Relaxed structures: R-3m Bi2Te3(0001) on P42/n Ag4SiO4(101)

4 cells of Bi2Te3(0001) on 1 of Ag4SiO4(101), with [10-10] along [010]; the film is strained by −0.4% and −2.8% in the plane and +1.8% along its normal. The learned potential PET-MAD placed the film on the substrate, for up to three pairs of terminations. DFT then relaxed up to 6 Å on each side of the interface, with the rest of the substrate held and the rest of the film rigid, and the same atoms of each slab alone.

The interface (48 Ag, 24 Bi, 48 O, 12 Si and 36 Te atoms), relaxed in r2SCAN+rVV10:
168
Lattice="7.3961 0 0 0 8.7504 0 0 0 67.2" pbc="T T F"
O 0.759 3.264 6.715
Ag 1.616 1.443 6.898
Ag 5.052 5.008 6.949
O 2.464 8.317 7.069
O 4.976 0.315 7.569
Ag 0.98 6.978 7.649
Ag 4.138 2.467 7.661
O 7.091 5.389 7.975
Si 0.152 3.791 8.101
Si 3.741 8.165 8.103
O 4.182 6.602 8.238
O 6.176 2.993 8.534
Ag 2.92 4.978 8.803
Ag 6.529 0.443 8.981
O 1.25 3.72 9.329
O 3.211 8.69 9.587
Ag 2.342 1.916 9.697
Ag 6.147 6.161 9.803
Ag 5.088 3.384 10.344
O 0.452 0.692 10.631
Ag 1.316 7.492 10.742
O 2.425 5.73 11.09
Ag 4.534 0.236 11.206
Ag 0.804 4.439 11.63
O 4.966 6.502 11.564
O 6.903 2.802 11.99
Si 0 1.245 12.102
Si 3.698 5.62 12.102
O 4.191 4.064 12.214
O 6.14 0.334 12.622
Ag 2.895 2.44 12.627
Ag 6.593 6.607 12.957
O 1.256 1.167 13.149
Ag 2.408 8.172 13.484
O 3.205 6.187 13.556
Ag 6.106 3.588 13.814
Ag 4.989 0.779 14.342
O 0.493 6.93 14.6
Ag 1.29 4.945 14.672
O 2.442 3.2 15.008
Ag 4.501 6.51 15.2
Ag 0.803 1.926 15.53
O 4.954 4.033 15.535
O 6.903 0.303 15.943
Si 3.698 3.121 16.055
Si 0 7.497 16.055
O 4.191 1.565 16.166
O 6.14 6.585 16.574
Ag 2.895 8.692 16.579
Ag 6.593 4.108 16.909
O 1.256 7.418 17.101
Ag 2.408 5.673 17.437
O 3.205 3.688 17.509
Ag 6.106 1.089 17.767
Ag 4.989 7.03 18.295
Ag 1.29 2.446 18.625
O 0.493 4.431 18.553
O 2.442 0.701 18.96
Ag 4.501 4.011 19.152
O 4.954 1.534 19.487
Ag 0.803 8.178 19.482
O 6.903 6.555 19.895
Si 3.698 0.623 20.007
Si 0 4.998 20.007
O 4.191 7.816 20.119
O 6.14 4.086 20.527
Ag 2.895 6.193 20.532
Ag 6.593 1.609 20.862
O 1.256 4.919 21.053
Ag 2.408 3.174 21.389
O 3.205 1.189 21.461
Ag 6.106 7.341 21.719
Ag 4.989 4.531 22.247
O 0.493 1.933 22.505
Ag 1.29 8.698 22.577
O 2.442 6.953 22.913
Ag 4.501 1.512 23.105
Ag 0.803 5.679 23.435
O 4.954 7.786 23.439
O 6.903 4.056 23.847
Si 0 2.499 23.959
Si 3.698 6.874 23.959
O 4.191 5.317 24.071
O 6.136 1.599 24.482
Ag 2.905 3.675 24.461
Ag 6.577 7.86 24.812
O 1.262 2.401 24.996
Ag 2.395 0.642 25.326
O 3.238 7.43 25.433
Ag 6.07 4.802 25.677
Ag 4.962 1.991 26.22
Ag 1.278 6.18 26.469
O 0.464 8.165 26.45
O 2.464 4.443 26.817
Ag 4.556 7.739 27.095
Ag 0.759 3.213 27.299
O 4.988 5.237 27.437
O 6.896 1.559 27.766
Si 3.672 4.394 27.928
Si 7.356 8.747 27.907
O 4.148 2.811 28.065
Ag 2.792 1.257 28.371
O 6.14 7.865 28.525
Ag 6.722 5.605 28.797
O 1.284 8.659 28.893
Ag 2.277 6.817 29.126
O 3.18 4.955 29.363
Ag 6.084 2.76 29.474
Te 0.389 5.607 31.316
Te 4.152 7.905 31.322
Te 0.408 1.349 31.366
Te 4.159 3.456 31.398
Bi 5.343 1.326 33.146
Bi 1.586 3.438 33.148
Bi 5.326 5.703 33.102
Bi 1.69 7.868 33.077
Te 2.813 1.262 35.156
Te 6.542 3.493 35.194
Te 2.835 5.689 35.189
Te 6.564 7.815 35.248
Bi 0.338 1.284 37.276
Bi 4.036 3.472 37.276
Bi 0.338 5.659 37.276
Bi 4.036 7.847 37.276
Te 5.255 1.285 39.029
Te 1.557 3.473 39.029
Te 5.255 5.66 39.029
Te 1.557 7.848 39.029
Te 2.839 1.285 42.101
Te 6.537 3.473 42.101
Te 2.839 5.66 42.101
Te 6.537 7.848 42.101
Bi 0.358 1.284 43.852
Bi 4.056 3.472 43.852
Bi 0.358 5.659 43.852
Bi 4.056 7.847 43.852
Te 5.28 1.285 45.925
Te 1.582 3.472 45.925
Te 5.28 5.66 45.925
Te 1.582 7.848 45.925
Bi 2.803 1.284 47.997
Bi 6.501 3.472 47.997
Bi 2.803 5.659 47.997
Bi 6.501 7.847 47.997
Te 0.325 1.285 49.75
Te 4.023 3.473 49.75
Te 0.325 5.66 49.75
Te 4.023 7.848 49.75
Te 5.304 1.285 52.822
Te 1.606 3.473 52.822
Te 5.304 5.66 52.822
Te 1.606 7.848 52.822
Bi 2.823 1.284 54.573
Bi 6.521 3.472 54.573
Bi 2.823 5.659 54.573
Bi 6.521 7.847 54.573
Te 0.33 1.288 56.642
Te 4.028 3.475 56.642
Te 0.33 5.663 56.642
Te 4.028 7.85 56.642
Bi 5.234 1.287 58.735
Bi 1.536 3.474 58.735
Bi 5.234 5.662 58.735
Bi 1.536 7.85 58.735
Te 2.746 1.289 60.478
Te 6.444 3.477 60.478
Te 2.746 5.664 60.478
Te 6.444 7.852 60.478

The strained slab of R-3m Bi2Te3(0001) alone (24 Bi and 36 Te atoms), relaxed in r2SCAN+rVV10:
60
Lattice="7.3961 0 0 0 8.7504 0 0 0 43.2" pbc="T T F"
Te 0.438 1.281 7.058
Te 4.136 3.468 7.058
Te 0.439 5.656 7.058
Te 4.136 7.844 7.058
Bi 5.347 1.281 8.797
Bi 1.649 3.468 8.797
Bi 5.347 5.656 8.797
Bi 1.649 7.843 8.797
Te 2.848 1.281 10.873
Te 6.546 3.469 10.873
Te 2.848 5.656 10.873
Te 6.546 7.844 10.873
Bi 0.347 1.279 12.951
Bi 4.045 3.467 12.951
Bi 0.347 5.654 12.951
Bi 4.045 7.842 12.951
Te 5.264 1.28 14.704
Te 1.566 3.468 14.704
Te 5.264 5.656 14.704
Te 1.566 7.843 14.704
Te 2.848 1.28 17.775
Te 6.546 3.468 17.775
Te 2.848 5.655 17.775
Te 6.546 7.843 17.775
Bi 0.366 1.279 19.526
Bi 4.065 3.467 19.526
Bi 0.366 5.655 19.526
Bi 4.065 7.842 19.526
Te 5.289 1.28 21.599
Te 1.591 3.468 21.599
Te 5.289 5.655 21.599
Te 1.591 7.843 21.599
Bi 2.812 1.279 23.672
Bi 6.51 3.467 23.672
Bi 2.812 5.654 23.672
Bi 6.51 7.842 23.672
Te 0.333 1.28 25.425
Te 4.031 3.468 25.425
Te 0.333 5.656 25.425
Te 4.031 7.843 25.425
Te 5.313 1.28 28.497
Te 1.615 3.468 28.497
Te 5.313 5.655 28.497
Te 1.615 7.843 28.497
Bi 2.832 1.279 30.248
Bi 6.53 3.467 30.248
Bi 2.832 5.655 30.248
Bi 6.53 7.842 30.248
Te 0.339 1.283 32.317
Te 4.037 3.47 32.317
Te 0.339 5.658 32.317
Te 4.037 7.846 32.317
Bi 5.243 1.282 34.41
Bi 1.544 3.47 34.41
Bi 5.243 5.657 34.41
Bi 1.544 7.845 34.41
Te 2.754 1.284 36.153
Te 6.452 3.472 36.153
Te 2.754 5.66 36.153
Te 6.452 7.847 36.153

The interface (48 Ag, 24 Bi, 48 O, 12 Si and 36 Te atoms), relaxed in r2SCAN+rVV10:
168
Lattice="7.3961 0 0 0 8.7504 0 0 0 67.2" pbc="T T F"
Ag 6.712 8.604 6.609
O 0.667 3.166 6.76
Ag 1.577 1.387 6.944
O 2.452 8.267 7.104
O 4.871 0.406 7.62
Ag 1.083 6.804 7.593
Ag 4.123 2.648 7.775
O 7.098 5.382 8.016
Si 0.122 3.794 8.142
Si 3.706 8.124 8.179
O 4.222 6.611 8.265
O 6.191 2.985 8.671
Ag 2.97 5.006 8.819
Ag 6.347 0.577 9.238
O 1.305 3.734 9.317
O 3.192 8.706 9.64
Ag 2.32 1.918 9.725
Ag 6.059 6.109 9.786
Ag 5.09 3.403 10.447
O 0.46 0.684 10.726
Ag 1.295 7.472 10.838
O 2.426 5.729 11.175
Ag 4.45 0.204 11.356
Ag 0.807 4.42 11.65
O 4.973 6.487 11.631
O 6.903 2.802 12.077
Si 0 1.245 12.189
Si 3.698 5.62 12.189
O 4.191 4.064 12.301
O 6.14 0.334 12.709
Ag 2.895 2.44 12.714
Ag 6.593 6.607 13.044
O 1.256 1.167 13.236
O 3.205 6.187 13.644
Ag 2.408 8.172 13.571
Ag 6.106 3.588 13.902
Ag 4.989 0.779 14.429
O 0.493 6.93 14.687
Ag 1.29 4.945 14.76
O 2.442 3.2 15.095
Ag 4.501 6.51 15.287
Ag 0.803 1.926 15.617
O 4.954 4.033 15.622
O 6.903 0.303 16.03
Si 3.698 3.121 16.142
Si 0 7.497 16.142
O 4.191 1.565 16.254
O 6.14 6.585 16.662
Ag 2.895 8.692 16.666
Ag 6.593 4.108 16.996
O 1.256 7.418 17.188
Ag 2.408 5.673 17.524
O 3.205 3.688 17.596
Ag 6.106 1.089 17.854
Ag 4.989 7.03 18.382
O 0.493 4.431 18.64
Ag 1.29 2.446 18.712
O 2.442 0.701 19.048
Ag 4.501 4.011 19.239
O 4.954 1.534 19.574
Ag 0.803 8.178 19.57
O 6.903 6.555 19.982
Si 3.698 0.623 20.094
Si 0 4.998 20.094
O 4.191 7.816 20.206
O 6.14 4.086 20.614
Ag 2.895 6.193 20.619
Ag 6.593 1.609 20.949
O 1.256 4.919 21.141
O 3.205 1.189 21.548
Ag 2.408 3.174 21.476
Ag 6.106 7.341 21.806
Ag 4.989 4.531 22.334
O 0.493 1.933 22.592
Ag 1.29 8.698 22.664
O 2.442 6.953 23
Ag 4.501 1.512 23.192
Ag 0.803 5.679 23.522
O 4.954 7.786 23.527
O 6.903 4.056 23.934
Si 0 2.499 24.047
Si 3.698 6.874 24.047
O 4.191 5.317 24.159
O 6.139 1.591 24.565
Ag 2.899 3.68 24.56
Ag 6.572 7.853 24.899
O 1.259 2.401 25.085
Ag 2.401 0.649 25.399
O 3.236 7.433 25.518
Ag 6.082 4.814 25.772
Ag 5.033 2.031 26.309
Ag 1.307 6.174 26.548
O 0.454 8.151 26.537
O 2.489 4.439 26.912
Ag 4.554 7.724 27.181
Ag 0.762 3.243 27.436
O 5.006 5.227 27.543
O 6.946 1.578 27.931
Si 7.384 0.01 27.989
Si 3.702 4.365 28.024
O 4.146 2.769 28.115
Ag 2.761 1.24 28.427
O 6.118 7.947 28.632
Ag 6.821 5.646 28.806
O 1.308 8.596 28.975
Ag 2.24 6.728 29.23
O 3.196 4.889 29.467
Ag 5.414 1.451 29.723
Te 0.302 5.479 31.433
Te 4.081 7.809 31.427
Te 0.357 1.213 31.498
Te 4.084 3.292 31.5
Bi 2.867 5.569 33.202
Bi 6.559 7.724 33.173
Bi 2.902 1.171 33.269
Bi 6.521 3.286 33.275
Te 5.354 1.13 35.311
Te 1.671 3.373 35.305
Te 5.301 5.566 35.281
Te 1.636 7.682 35.299
Bi 0.449 1.155 37.378
Bi 4.147 3.342 37.378
Bi 0.449 5.53 37.378
Bi 4.147 7.718 37.378
Te 2.927 1.156 39.13
Te 6.625 3.344 39.13
Te 2.927 5.531 39.13
Te 6.625 7.719 39.13
Te 5.343 1.156 42.202
Te 1.645 3.343 42.202
Te 5.343 5.531 42.202
Te 1.645 7.719 42.202
Bi 0.429 1.155 43.953
Bi 4.127 3.342 43.953
Bi 0.429 5.53 43.953
Bi 4.127 7.718 43.953
Te 2.903 1.155 46.026
Te 6.601 3.343 46.026
Te 2.903 5.531 46.026
Te 6.601 7.718 46.026
Bi 5.379 1.155 48.099
Bi 1.681 3.342 48.099
Bi 5.379 5.53 48.099
Bi 1.681 7.718 48.099
Te 0.462 1.156 49.851
Te 4.16 3.344 49.851
Te 0.462 5.531 49.851
Te 4.16 7.719 49.851
Te 2.878 1.156 52.923
Te 6.576 3.343 52.923
Te 2.878 5.531 52.923
Te 6.576 7.719 52.923
Bi 5.359 1.155 54.674
Bi 1.661 3.342 54.674
Bi 5.359 5.53 54.674
Bi 1.661 7.718 54.674
Te 0.457 1.158 56.744
Te 4.154 3.346 56.744
Te 0.457 5.533 56.744
Te 4.154 7.721 56.744
Bi 2.949 1.158 58.837
Bi 6.647 3.345 58.837
Bi 2.949 5.533 58.837
Bi 6.647 7.72 58.837
Te 5.437 1.16 60.58
Te 1.739 3.348 60.58
Te 5.437 5.535 60.58
Te 1.739 7.723 60.58
